Relaxed structures from a DFT study of these cases:
- an O vacancy with added N near the interface of amorphous Al2O3 on amorphous SiO2
- an O vacancy near the interface of amorphous Al2O3 on amorphous SiO2

They can include metastable forms and reference structures, such as a clean host or a free molecule. Learned potentials proposed many of the starting structures, and made any amorphous part.

A periodic cell (Al52NO147Si35, charge +1), relaxed in r2SCAN:
235
Lattice="11 0 0 0 11 0 0 0 24.3453" pbc="T T T"
Al 5.418 1.042 0.071
Al 2.506 2.849 0.068
Si 7.016 7.47 0.243
O 3.829 8.984 0.23
O 0.939 2.052 0.267
O 3.052 6.127 0.348
O 4.157 2.212 0.42
Si 8.787 5.222 0.379
Al 5.898 4.853 0.598
Al 10.503 2.911 0.842
O 2.24 10.78 0.801
Al 0.528 0.489 1.078
O 7.569 4.403 1.134
O 5.994 6.575 1.196
Al 9.832 7.806 1.16
O 8.056 8.34 1.196
O 9.735 1.409 1.338
O 9.469 6.086 1.614
O 1.74 8.248 1.559
Al 3.719 10.202 1.588
O 5.132 0.256 1.705
O 2.612 3.51 1.742
Al 2.352 6.582 1.844
Al 4.179 2.883 2.134
O 5.376 4.128 2.107
O 10.88 3.572 2.444
Al 8.531 1.198 2.586
O 10.457 8.581 2.567
O 7.473 10.803 2.731
O 0.498 0.018 2.801
O 1.188 5.598 2.756
Al 7.419 9.062 2.807
Al 10.328 5.211 2.893
Al 5.385 6.832 2.913
Al 1.187 9.357 2.906
O 7.092 2.262 2.971
Al 7.082 4.114 2.953
O 5.798 8.499 2.97
Al 1.565 3.755 3.112
Al 5.941 0.861 3.22
O 3.626 6.602 3.188
O 3.05 9.936 3.188
O 4.423 1.99 3.653
O 8.692 4.399 3.691
O 1.649 2.106 3.943
O 6.31 5.647 3.942
O 9.359 1.196 4.12
O 8.366 8.279 4.052
Al 0.179 1.168 4.252
O 10.192 6.244 4.282
Al 10.206 7.983 4.274
O 2.781 4.144 4.417
O 0.98 8.568 4.479
Al 3.072 5.82 4.724
Al 3.869 10.348 4.662
O 5.574 10.858 4.695
Al 3.124 2.386 4.983
Al 9.122 5.168 5.257
O 3 0.567 5.635
O 10.743 2.62 5.557
O 3.64 8.858 5.62
O 0.233 10.849 5.552
Al 9.007 2.003 5.65
Al 6.176 5.948 5.745
Al 7.925 8.149 5.774
O 4.37 5.799 5.884
O 1.908 6.568 5.931
Al 1.944 8.312 5.889
Al 6.655 0.008 6.127
O 8.04 6.312 6.077
O 9.848 8.259 6.134
O 8.043 9.939 6.053
O 7.061 1.71 6.171
O 6.158 7.74 6.171
O 8.604 3.663 6.28
Al 9.786 10.184 6.48
Al 1.618 0.061 6.595
O 10.422 5.346 6.588
O 3.451 2.976 6.799
O 6.028 4.514 6.927
Al 4.853 8.664 6.88
O 9.373 0.91 6.989
Al 10.651 3.63 6.971
Al 7.132 3.2 7.126
Al 4.227 4.608 7.311
O 1.747 9.415 7.316
O 5.821 10.104 7.352
Al 1.436 5.781 7.48
Al 9.655 6.666 7.545
O 1.249 4.038 7.595
O 1.206 1.247 7.798
Al 2.218 2.701 8.175
O 3.09 5.775 8.226
O 10.262 10.123 8.256
Al 10.458 1.052 8.402
O 0.286 6.854 8.386
O 8.563 7.874 8.396
O 10.062 2.852 8.491
O 4.098 8.839 8.485
O 8.755 5.472 8.725
O 7.296 3.156 8.91
Al 2.48 9.32 8.965
O 4.351 3.944 9.114
Al 8.924 9.417 9.073
Al 5.749 9.636 9.107
Al 8.964 3.845 9.425
Al 7.59 6.679 9.4
O 6.239 8.005 9.641
N 7.556 10.542 9.565
O 5.086 0.224 9.686
Al 5.934 3.858 9.848
O 1.875 2.644 9.939
Al 3.323 5.224 9.992
O 2.415 10.782 9.957
O 6.296 5.528 10.112
Al 0.614 6.856 10.13
O 1.978 8.046 10.146
O 10.721 0.773 10.234
O 1.517 5.342 10.273
Al 6.582 0.925 10.555
O 8.654 10.082 10.743
Al 1.542 1.133 10.829
O 8.221 1.593 10.978
O 9.758 4.12 10.956
O 4.08 6.624 10.959
O 7.938 6.974 11.1
Al 4.021 10.801 11.072
Si 9.401 0.558 11.213
O 5.892 2.63 11.151
Al 5.935 7.059 11.169
O 10.419 7.545 11.163
Al 1.365 3.872 11.358
Si 3.029 7.807 11.447
O 3.862 9.142 11.57
O 3.204 4.1 11.681
O 5.751 0.071 11.936
O 2.998 0.841 12.09
Si 9.155 7.224 12.128
O 0.806 2.239 12.175
O 7.568 4.152 12.414
Si 9.18 4.365 12.458
O 2.089 7.273 12.628
O 9.945 0.58 12.725
Si 6.41 3.098 12.685
O 0.855 4.85 12.74
O 6.048 7.816 12.731
O 9.387 5.868 12.984
O 8.644 8.358 13.164
Si 10.652 1.946 13.337
Si 3.621 4.026 13.273
O 9.684 3.207 13.447
O 5.231 3.959 13.359
Si 6.058 0.314 13.517
O 6.797 1.777 13.545
Si 1.627 5.982 13.562
Si 3.186 1.067 13.722
Si 7.11 8.461 13.758
O 3.053 2.658 13.961
O 3.033 5.301 14.074
O 6.885 10.068 14.065
O 4.613 0.494 14.207
O 2.093 0.184 14.49
O 0.694 6.575 14.719
O 0.072 1.662 14.847
O 7.008 7.691 15.167
Si 1.008 0.6 15.625
O 0.185 10.335 16.124
Si 0.013 6.524 16.178
O 9.84 5.408 16.347
O 10.359 7.961 16.532
Si 6.881 7.799 16.77
O 1.751 1.294 16.85
O 7.171 9.382 17.121
O 1.191 6.212 17.218
O 5.421 7.3 17.244
Si 10.701 9.336 17.301
O 7.814 6.665 17.446
O 8.159 1.157 17.566
Si 8.859 5.463 17.655
O 1.731 3.696 17.78
O 8.196 3.964 17.859
O 3.242 8.346 17.942
Si 7.959 10.54 17.976
O 9.452 9.96 18.088
Si 1.897 2.157 18.192
O 3.456 5.683 18.248
Si 1.903 5.226 18.261
Si 4.244 7.114 18.306
O 0.791 9.114 18.451
Si 8.085 2.489 18.562
O 3.366 1.915 18.83
O 9.758 5.989 18.902
Si 2.265 9.004 19.046
O 0.835 1.604 19.312
O 6.698 2.236 19.392
O 7.15 10.614 19.371
O 2.786 10.454 19.474
O 9.238 2.466 19.723
O 1.151 5.315 19.705
O 4.723 7.233 19.865
Si 3.431 0.815 20.024
Si 6.472 0.83 20.193
Si 10.677 5.772 20.216
O 2.307 8.013 20.323
O 4.925 0.571 20.455
Si 0.915 1.395 20.937
O 9.816 4.72 21.072
Si 3.655 7.506 21.074
Si 9.623 3.149 21.154
O 10.857 6.976 21.249
O 2.512 1.356 21.272
O 0.292 0.047 21.576
O 7.111 0.787 21.649
O 0.061 2.568 21.628
O 4.255 8.728 21.945
O 3.376 6.234 22.001
O 8.469 2.891 22.257
O 9.848 9.069 22.273
Si 10.943 7.877 22.564
Si 7.904 1.491 22.834
Si 10.33 10.512 22.765
O 1.44 8.427 22.86
O 9.163 0.533 23.138
O 2.521 4.033 23.196
Si 3.468 5.327 23.339
Si 4.861 9.254 23.311
O 5.067 10.821 23.293
O 5.026 4.853 23.51
O 6.245 8.436 23.611
O 7.896 6.298 23.852
O 10.454 7.279 23.994
O 6.987 1.708 24.141
O 9.852 4.176 24.21
O 0.067 10.235 24.232
Al 1.891 9.172 24.339

A periodic cell (Al52NO147Si35, charge +1), relaxed in r2SCAN:
235
Lattice="11 0 0 0 11 0 0 0 24.3453" pbc="T T T"
Al 1.86 9.181 0
Al 5.393 1.068 0.056
Al 2.472 2.857 0.073
Si 6.983 7.484 0.241
O 3.802 9.001 0.241
O 0.905 2.061 0.263
O 4.132 2.237 0.411
Si 8.758 5.236 0.379
O 3.03 6.129 0.387
Al 5.868 4.873 0.592
Al 10.475 2.925 0.843
O 2.21 10.801 0.785
Al 0.495 0.5 1.077
O 7.538 4.418 1.133
O 5.963 6.59 1.196
Al 9.8 7.816 1.159
O 8.025 8.352 1.192
O 9.712 1.42 1.337
O 9.436 6.096 1.62
O 1.709 8.256 1.565
Al 3.685 10.233 1.579
O 5.103 0.281 1.685
O 2.578 3.518 1.746
Al 2.323 6.595 1.874
Al 4.151 2.906 2.127
O 5.348 4.149 2.102
O 10.85 3.585 2.445
Al 8.508 1.205 2.581
O 10.42 8.595 2.564
O 7.446 10.815 2.707
O 0.47 0.028 2.798
O 1.156 5.606 2.769
Al 7.39 9.075 2.807
Al 10.3 5.224 2.899
Al 5.356 6.842 2.917
Al 1.153 9.368 2.904
O 7.072 2.277 2.95
Al 7.057 4.128 2.951
O 5.771 8.507 2.973
Al 1.537 3.766 3.121
Al 5.915 0.883 3.191
O 3.599 6.61 3.215
O 3.012 9.96 3.171
O 4.402 2.017 3.642
O 8.663 4.41 3.707
O 1.633 2.111 3.933
O 6.281 5.652 3.942
O 9.332 1.193 4.114
O 8.336 8.299 4.06
Al 0.156 1.175 4.249
O 10.165 6.261 4.288
Al 10.166 8.004 4.274
O 2.755 4.156 4.434
O 0.936 8.575 4.473
Al 3.84 10.358 4.643
O 5.54 10.879 4.64
Al 3.063 5.828 4.759
Al 3.109 2.392 4.972
Al 9.113 5.183 5.267
O 10.729 2.626 5.521
O 2.969 0.574 5.618
Al 8.993 1.998 5.644
O 3.574 8.841 5.552
O 0.185 10.854 5.557
Al 6.169 5.945 5.744
Al 7.898 8.169 5.786
O 4.358 5.814 5.929
Al 1.89 8.321 5.883
O 1.89 6.581 5.957
Al 6.601 0.023 6.086
O 7.055 1.722 6.137
O 8.027 6.321 6.085
O 6.137 7.737 6.143
O 9.818 8.272 6.145
O 7.995 9.961 6.06
O 8.635 3.668 6.304
Al 9.723 10.219 6.525
Al 1.584 0.067 6.575
O 10.427 5.371 6.609
O 3.463 2.972 6.806
Al 4.782 8.621 6.794
Al 10.623 3.619 6.946
O 6.04 4.497 6.903
O 9.362 0.958 7.014
Al 7.148 3.191 7.12
O 5.636 10.124 7.203
Al 4.247 4.589 7.339
O 1.73 9.431 7.314
O 1.228 4.024 7.542
Al 1.385 5.767 7.479
Al 9.636 6.723 7.525
O 1.203 1.234 7.798
Al 2.194 2.696 8.122
O 3.039 5.692 8.251
O 10.17 10.156 8.281
O 0.263 6.894 8.417
O 8.541 7.892 8.386
O 4.091 8.75 8.429
Al 10.466 1.027 8.46
O 10.119 2.844 8.505
O 8.786 5.509 8.73
O 7.39 3.164 8.889
Al 2.531 9.358 8.93
Al 5.775 9.612 8.945
O 4.472 3.98 9.139
Al 8.884 9.401 9.21
O 7.409 10.334 9.296
Al 9.023 3.883 9.366
Al 7.596 6.695 9.398
O 6.212 7.959 9.609
O 5.173 0.116 9.731
O 1.958 2.704 9.893
Al 6.042 3.807 9.887
O 2.561 10.801 9.934
Al 3.337 5.192 9.996
Al 0.642 6.973 10.127
O 6.384 5.491 10.213
O 1.986 8.125 10.154
O 10.963 0.7 10.274
O 1.478 5.425 10.335
Al 6.791 0.56 10.549
Al 1.693 1.167 10.789
O 9.777 4.046 10.921
O 4.064 6.63 10.938
N 9.599 9.333 10.941
O 8.48 0.761 11.057
O 6.245 2.509 11.124
Al 5.898 7.047 11.14
O 8.014 7.048 11.077
Al 4.114 10.751 11.097
Al 1.403 3.887 11.348
O 10.411 8.027 11.287
Si 9.874 0.031 11.366
Si 3.027 7.812 11.455
O 3.254 4.116 11.628
O 3.853 9.127 11.673
O 5.831 10.97 11.98
O 3.117 0.861 12.077
O 0.95 2.273 12.141
Si 9.104 7.331 12.191
Si 9.293 4.356 12.434
O 7.685 4.179 12.554
O 2.026 7.245 12.578
Si 6.573 3.033 12.679
O 6.046 7.767 12.717
O 10.364 0.444 12.848
O 0.946 4.781 12.801
O 9.619 5.916 12.777
O 5.309 3.862 13.239
Si 3.707 4.021 13.213
Si 10.844 1.947 13.33
O 9.799 3.158 13.378
O 8.582 8.248 13.382
Si 6.133 0.292 13.543
O 6.943 1.718 13.557
Si 1.708 5.95 13.573
Si 3.267 1.1 13.711
Si 7.007 8.401 13.84
O 3.105 2.692 13.936
O 3.177 5.339 13.995
O 4.698 0.571 14.221
O 6.856 10.008 14.153
O 2.181 0.209 14.486
O 0.815 6.528 14.763
O 0.256 1.801 14.872
O 6.802 7.615 15.218
Si 1.096 0.641 15.621
O 0.195 10.401 16.067
Si 0.085 6.522 16.201
O 9.898 5.415 16.337
O 10.452 7.982 16.489
Si 6.859 7.761 16.822
O 1.848 1.248 16.889
O 7.175 9.348 17.115
Si 10.742 9.379 17.242
O 1.217 6.209 17.287
O 7.877 6.66 17.413
O 5.461 7.225 17.398
O 8.169 1.143 17.543
Si 8.903 5.446 17.638
O 1.709 3.669 17.807
O 8.231 3.948 17.825
Si 7.968 10.523 17.949
O 3.252 8.291 17.962
O 9.466 9.951 18.029
Si 1.923 2.135 18.221
Si 1.907 5.191 18.315
O 3.464 5.626 18.32
Si 4.234 7.064 18.393
O 0.838 9.207 18.394
Si 8.113 2.476 18.54
O 3.385 1.946 18.89
O 9.784 5.962 18.899
Si 2.286 9.02 19.031
O 0.857 1.552 19.323
O 7.153 10.601 19.34
O 6.734 2.226 19.386
O 2.874 10.446 19.454
O 9.27 2.462 19.697
O 1.156 5.282 19.756
O 4.67 7.215 19.954
Si 3.46 0.814 20.052
Si 6.502 0.818 20.184
Si 10.676 5.755 20.234
O 2.253 8.046 20.324
O 4.958 0.598 20.487
Si 0.921 1.364 20.95
Si 9.633 3.132 21.14
O 9.806 4.707 21.082
Si 3.575 7.532 21.121
O 2.515 1.308 21.3
O 10.832 6.974 21.253
O 0.278 0.029 21.593
O 7.168 0.735 21.627
O 0.072 2.556 21.617
O 3.281 6.269 22.049
O 4.183 8.765 21.967
O 8.47 2.87 22.23
O 9.817 9.065 22.283
Si 10.913 7.871 22.571
Si 7.903 1.48 22.825
Si 10.31 10.502 22.782
O 1.408 8.426 22.869
O 9.163 0.537 23.171
O 2.479 4.048 23.211
Si 4.829 9.274 23.32
O 5.049 10.837 23.288
Si 3.423 5.342 23.366
O 4.987 4.879 23.506
O 6.208 8.442 23.602
O 7.863 6.309 23.852
O 10.421 7.27 23.997
O 6.961 1.725 24.107
O 9.818 4.186 24.209
O 0.04 10.219 24.251

A periodic cell (Al52NO147Si35, charge -1), relaxed in r2SCAN:
235
Lattice="11 0 0 0 11 0 0 0 24.3453" pbc="T T T"
Al 5.313 1.038 0.144
Al 2.378 8.421 0.052
Al 2.468 2.969 0.184
O 2.877 6.347 0.229
Si 7.079 7.408 0.227
O 4.19 8.691 0.339
O 1.032 1.983 0.375
Si 8.871 5.157 0.41
O 4.027 2.19 0.541
Al 5.988 4.806 0.607
O 2.417 10.293 0.579
Al 0.929 0.233 0.743
Al 10.485 2.823 0.841
O 9.362 1.583 1.128
O 7.638 4.355 1.164
O 6.038 6.541 1.184
Al 9.783 7.797 1.216
O 8.026 8.335 1.205
O 9.528 6.06 1.625
Al 3.881 9.978 1.632
O 5.129 0.23 1.744
O 1.851 8.003 1.697
O 2.61 3.767 1.806
Al 2.364 6.317 1.973
O 5.419 4.109 2.097
Al 4.129 2.979 2.219
O 10.894 3.578 2.376
Al 8.489 1.288 2.55
O 0.619 10.889 2.472
O 10.47 8.601 2.551
O 5.673 8.534 2.83
Al 7.316 9.127 2.784
O 7.47 10.863 2.77
Al 5.404 6.81 2.928
Al 1.243 9.21 2.865
Al 7.11 4.13 3.029
Al 10.284 5.175 3
O 1.141 5.565 2.977
O 7.077 2.292 3.123
O 3.02 9.941 3.15
O 3.668 6.439 3.228
Al 5.907 0.895 3.288
Al 1.465 3.723 3.255
O 4.4 2.028 3.663
O 8.745 4.389 3.707
Al 0.342 0.887 3.899
O 9.633 1.407 3.897
O 1.664 2.022 3.876
O 6.34 5.638 3.935
O 8.258 8.326 3.984
O 10.09 6.332 4.298
Al 10.132 8.065 4.265
O 2.733 4.1 4.49
O 0.95 8.51 4.465
Al 3.795 10.343 4.668
O 5.489 10.859 4.676
Al 3.052 5.772 4.858
Al 3.141 2.357 5.029
Al 9.407 2.483 5.298
O 10.895 3.439 5.283
Al 9.111 5.271 5.377
O 3.434 8.789 5.447
O 0.272 10.926 5.415
O 2.948 0.563 5.62
Al 7.889 8.25 5.74
Al 6.224 5.94 5.795
O 4.415 5.713 5.916
O 6.071 7.772 6.007
Al 1.778 8.335 5.967
O 9.782 8.613 5.955
O 8.38 3.698 6.058
O 7.971 6.427 6.055
O 7.845 10.068 6.073
O 2.027 6.608 6.208
Al 6.388 0.04 6.3
Al 9.623 10.439 6.311
Al 1.552 0.151 6.621
O 9.436 1.264 6.569
Al 4.615 8.454 6.645
O 6.515 1.689 6.657
O 3.523 2.931 6.729
O 10.367 5.567 6.688
Al 0.089 4.006 6.913
O 6.145 4.581 7.054
Al 7.174 3.157 7.219
O 5.306 9.993 7.183
Al 4.406 4.453 7.373
O 1.731 9.521 7.376
O 1.205 1.44 7.738
O 1.607 4.236 7.714
Al 1.991 5.93 7.931
Al 9.984 6.575 8.017
O 10.086 10.493 8.07
Al 10.316 1.37 8.174
O 10.201 3.188 8.156
Al 2.498 2.745 8.313
O 3.97 8.392 8.302
O 3.644 5.735 8.465
O 0.627 6.881 8.618
O 8.949 7.92 8.56
Al 5.699 9.104 8.752
O 7.217 10.091 8.84
O 7.414 3.245 9.021
O 4.337 3.458 9.034
O 8.941 5.439 8.972
Al 2.63 9.353 8.985
Al 8.914 9.634 9.059
Al 7.899 6.761 9.436
O 6.328 7.519 9.395
Al 9.159 3.603 9.524
O 9.535 1.583 9.794
Al 5.897 3.555 9.941
O 2.933 10.836 9.929
O 1.919 2.574 10.018
Al 3.786 5.279 10.269
O 1.851 5.382 10.306
O 2.083 8.251 10.332
O 5.297 9.751 10.279
Al 0.878 6.884 10.425
O 5.655 5.218 10.507
Al 6.958 10.404 10.649
O 0.378 0.033 10.796
N 8.752 10.145 10.819
Al 1.806 1.025 10.945
Si 9.814 0.426 10.982
O 9.963 4.025 11.059
O 10.402 7.381 11.148
O 7.88 6.747 11.189
O 4.11 6.904 11.21
Al 5.958 6.932 11.182
Al 4.199 10.601 11.332
O 5.976 2.598 11.364
Al 1.546 3.817 11.351
Si 3.006 7.988 11.723
O 3.386 4.096 11.77
O 5.966 0.111 11.988
O 3.242 0.903 12.156
Si 9.172 7.142 12.152
O 0.985 2.21 12.283
O 3.556 9.314 12.333
O 9.552 1.173 12.396
O 7.801 4.069 12.487
Si 9.398 4.334 12.56
O 1.89 7.21 12.595
O 6.162 8 12.614
O 0.952 4.802 12.699
Si 6.54 3.14 12.765
O 9.493 5.857 13.066
Si 10.665 1.971 13.242
O 8.707 8.279 13.201
Si 3.81 4.069 13.358
O 5.418 4.079 13.507
Si 6.267 0.411 13.563
Si 1.647 5.911 13.581
O 6.949 1.867 13.711
O 10.002 3.362 13.697
Si 7.184 8.536 13.737
Si 3.383 1.117 13.784
O 3.262 2.705 14.067
O 3.105 5.348 14.089
O 7.088 10.14 14.095
O 4.808 0.521 14.252
O 2.313 0.256 14.609
O 10.897 1.123 14.588
O 0.716 6.453 14.768
O 6.954 7.8 15.168
Si 1.03 0.531 15.539
Si 10.98 6.548 16.181
O 0.556 10.192 16.271
O 9.821 5.437 16.422
O 10.281 7.992 16.441
O 1.407 1.595 16.665
Si 6.84 7.9 16.768
O 5.367 7.41 17.235
O 7.125 9.465 17.22
O 1.138 6.373 17.285
Si 10.709 9.293 17.299
O 7.76 6.75 17.444
O 8.138 1.252 17.545
O 1.738 3.864 17.697
Si 8.819 5.566 17.7
O 8.16 4.07 17.922
Si 1.742 2.306 18.038
O 3.166 8.424 17.972
O 9.475 10.083 17.956
Si 7.972 10.647 17.993
Si 1.853 5.348 18.28
O 3.409 5.799 18.315
Si 4.208 7.222 18.31
Si 7.982 2.571 18.545
O 3.205 1.891 18.607
O 0.603 8.861 18.568
O 9.697 6.146 18.946
Si 2.115 8.979 19.064
O 0.677 1.847 19.189
O 6.495 2.325 19.183
O 2.447 10.511 19.364
O 7.259 10.797 19.458
O 1.066 5.327 19.707
Si 3.258 0.817 19.818
O 9.021 2.476 19.808
O 4.737 7.35 19.857
O 4.776 0.441 20.087
Si 6.295 0.965 20.07
Si 10.608 5.819 20.25
O 2.309 8.06 20.379
Si 0.785 1.524 20.79
O 9.652 4.77 21.015
O 2.396 1.414 21.086
Si 3.674 7.544 21.078
Si 9.514 3.202 21.188
O 0.024 0.2 21.292
O 10.905 6.902 21.374
O 6.595 1.286 21.595
O 0.01 2.698 21.582
O 3.426 6.219 21.951
O 4.256 8.705 22.034
O 9.927 9.078 22.091
O 8.446 2.925 22.363
Si 10.13 10.609 22.528
Si 10.967 7.936 22.602
O 8.704 0.343 22.705
Si 7.659 1.567 22.768
O 1.492 8.354 22.938
O 2.468 4.099 23.261
Si 3.43 5.379 23.333
Si 5.037 9.168 23.339
O 5.137 10.736 23.392
O 6.427 8.333 23.455
O 4.951 4.891 23.622
O 7.955 6.215 23.871
O 10.857 10.579 23.949
O 10.398 7.43 24.023
O 6.807 1.805 24.116
O 9.971 4.18 24.192

A periodic cell (Al52NO147Si35, net moment 1 μB), relaxed in r2SCAN:
235
Lattice="11 0 0 0 11 0 0 0 24.3453" pbc="T T T"
Al 2.38 8.411 0.021
Al 5.349 1.028 0.11
Al 2.485 2.933 0.138
O 2.885 6.358 0.186
Si 7.107 7.399 0.253
O 4.187 8.719 0.341
O 1.035 1.965 0.357
Si 8.88 5.137 0.397
O 4.044 2.154 0.504
Al 5.997 4.794 0.591
O 2.376 10.309 0.555
Al 0.879 0.227 0.757
Al 10.497 2.803 0.839
O 9.412 1.542 1.174
O 7.649 4.339 1.157
O 6.051 6.526 1.187
Al 9.84 7.761 1.202
O 8.079 8.294 1.244
O 9.552 6.03 1.612
Al 3.829 10.046 1.571
O 5.154 0.212 1.72
O 1.883 8.008 1.683
O 2.639 3.722 1.766
Al 2.394 6.324 1.936
O 5.434 4.075 2.078
Al 4.155 2.932 2.183
O 10.913 3.543 2.387
O 0.611 10.867 2.501
Al 8.513 1.259 2.582
O 10.527 8.521 2.567
Al 7.413 9.087 2.826
O 7.497 10.83 2.79
O 1.171 5.545 2.919
Al 5.439 6.77 2.933
O 5.809 8.456 2.946
Al 1.262 9.195 2.861
Al 7.132 4.093 3.01
Al 10.308 5.145 2.971
O 7.089 2.261 3.115
O 3.051 9.94 3.132
Al 1.513 3.702 3.191
O 3.692 6.428 3.203
Al 5.93 0.86 3.267
O 4.401 1.981 3.643
O 8.764 4.365 3.699
Al 0.337 0.877 3.926
O 1.666 2.007 3.868
O 6.361 5.582 3.936
O 9.616 1.355 3.964
O 8.41 8.393 4.075
O 10.142 6.266 4.3
Al 10.215 7.989 4.302
O 2.749 4.087 4.453
O 0.981 8.537 4.497
Al 3.825 10.357 4.646
O 5.536 10.84 4.689
Al 3.067 5.758 4.821
Al 3.135 2.353 5.012
Al 9.416 2.369 5.409
O 10.909 3.271 5.428
Al 9.143 5.184 5.359
O 3.511 8.814 5.462
O 0.257 10.886 5.457
O 2.954 0.556 5.615
Al 6.234 5.892 5.774
Al 7.91 8.171 5.774
O 4.419 5.708 5.896
O 8.006 6.36 6.043
O 6.12 7.726 6.003
Al 1.865 8.346 5.974
O 8.395 3.637 6.084
O 2.043 6.605 6.159
O 9.88 8.342 6.157
O 7.948 9.973 6.173
Al 6.484 0.006 6.26
Al 9.703 10.363 6.41
Al 1.569 0.164 6.636
O 9.423 1.173 6.693
O 6.567 1.64 6.662
O 3.497 2.936 6.719
O 10.388 5.505 6.669
Al 4.7 8.462 6.654
Al 0.042 3.944 7.016
O 6.121 4.543 7.028
Al 7.152 3.135 7.22
O 5.482 9.962 7.224
Al 4.376 4.464 7.353
O 1.77 9.535 7.372
Al 9.988 6.897 7.638
O 1.195 1.423 7.783
O 1.579 4.223 7.76
Al 1.948 5.932 7.875
O 10.164 10.409 8.148
Al 10.311 1.315 8.281
Al 2.499 2.747 8.332
O 10.16 3.13 8.306
O 3.999 8.439 8.278
O 3.606 5.758 8.444
O 0.606 6.973 8.495
O 8.914 8.045 8.543
O 8.954 5.589 8.8
Al 5.695 9.169 8.816
O 7.388 3.313 9.023
O 4.296 3.465 9.022
Al 2.658 9.375 8.983
Al 8.905 9.697 9.129
O 7.204 10.125 9.221
Al 9.055 3.92 9.419
Al 7.955 6.847 9.389
O 6.35 7.55 9.354
O 9.486 1.235 9.873
Al 5.849 3.576 9.938
O 2.908 10.874 9.933
O 1.887 2.577 10.035
Al 3.737 5.326 10.26
O 1.805 5.429 10.271
Al 0.837 6.936 10.295
O 2.094 8.261 10.307
O 5.132 9.593 10.368
O 5.605 5.258 10.463
Al 1.79 1.041 10.986
O 9.754 4.058 11.016
Al 6.807 9.932 11.045
N 8.768 10.003 11.01
O 0.436 10.916 10.997
Al 5.943 6.966 11.065
O 10.386 7.428 11.086
Si 9.893 0.334 11.16
O 7.878 6.763 11.158
Al 1.526 3.849 11.336
O 4.123 6.946 11.274
O 5.892 2.671 11.391
Al 4.128 10.617 11.356
Si 2.965 8.019 11.739
O 3.331 4.146 11.773
O 5.884 0.124 12.014
Si 9.191 7.158 12.117
O 3.213 0.938 12.178
O 0.916 2.255 12.267
O 6.403 8.436 12.294
O 3.477 9.345 12.39
Si 9.266 4.372 12.534
O 9.601 1.044 12.571
O 7.66 4.219 12.551
O 1.848 7.228 12.58
O 0.872 4.825 12.65
Si 6.438 3.231 12.785
O 9.469 5.889 13.04
O 8.793 8.34 13.169
Si 10.658 2.033 13.31
Si 3.713 4.098 13.378
Si 1.553 5.938 13.548
Si 6.224 0.501 13.57
O 9.876 3.388 13.64
O 5.312 4.137 13.55
O 6.896 1.955 13.701
Si 7.286 8.698 13.687
Si 3.341 1.132 13.81
O 3.181 2.72 14.072
O 2.987 5.361 14.104
O 7.173 10.283 14.06
O 4.781 0.568 14.293
O 2.263 0.239 14.584
O 10.979 1.395 14.744
O 0.605 6.503 14.703
O 6.872 7.877 15.015
Si 1.051 0.571 15.595
Si 10.941 6.56 16.151
O 0.429 10.235 16.208
O 9.809 5.423 16.395
O 10.244 7.998 16.446
Si 6.811 7.919 16.658
O 1.611 1.465 16.784
O 5.345 7.438 17.148
O 7.137 9.473 17.108
O 1.144 6.371 17.194
O 7.731 6.741 17.278
Si 10.682 9.307 17.289
O 8.128 1.248 17.516
Si 8.779 5.567 17.648
O 1.734 3.852 17.664
O 8.121 4.073 17.891
O 3.181 8.467 17.945
O 9.448 10.063 17.986
Si 7.952 10.641 17.954
Si 1.801 2.318 18.106
Si 1.845 5.357 18.212
O 3.397 5.824 18.249
Si 4.204 7.243 18.255
Si 7.965 2.569 18.519
O 0.632 8.896 18.523
O 3.252 1.996 18.755
O 9.627 6.179 18.903
Si 2.136 9.025 19.044
O 0.705 1.863 19.229
O 6.484 2.302 19.164
O 2.452 10.562 19.342
O 7.207 10.763 19.399
O 1.033 5.37 19.623
O 9.017 2.481 19.772
O 4.745 7.345 19.801
Si 3.265 0.838 19.888
O 4.772 0.415 20.138
Si 6.287 0.943 20.052
Si 10.579 5.848 20.187
O 2.342 8.104 20.359
Si 0.783 1.514 20.828
O 9.661 4.776 20.961
Si 3.697 7.535 21.04
O 2.386 1.387 21.165
Si 9.507 3.212 21.152
O 0.036 0.179 21.322
O 10.893 6.926 21.316
O 6.626 1.262 21.569
O 10.982 2.686 21.594
O 3.426 6.2 21.9
O 4.309 8.65 22.036
O 9.899 9.066 22.104
O 8.424 2.959 22.321
Si 10.123 10.592 22.545
Si 10.963 7.926 22.573
O 8.728 0.376 22.713
Si 7.672 1.587 22.739
O 1.487 8.358 22.909
O 2.481 4.09 23.239
Si 3.438 5.376 23.294
Si 5.06 9.159 23.34
O 5.143 10.73 23.363
O 6.462 8.355 23.506
O 4.958 4.896 23.606
O 7.966 6.205 23.874
O 10.424 7.384 23.998
O 10.816 10.527 23.985
O 6.828 1.82 24.094
O 9.973 4.147 24.188
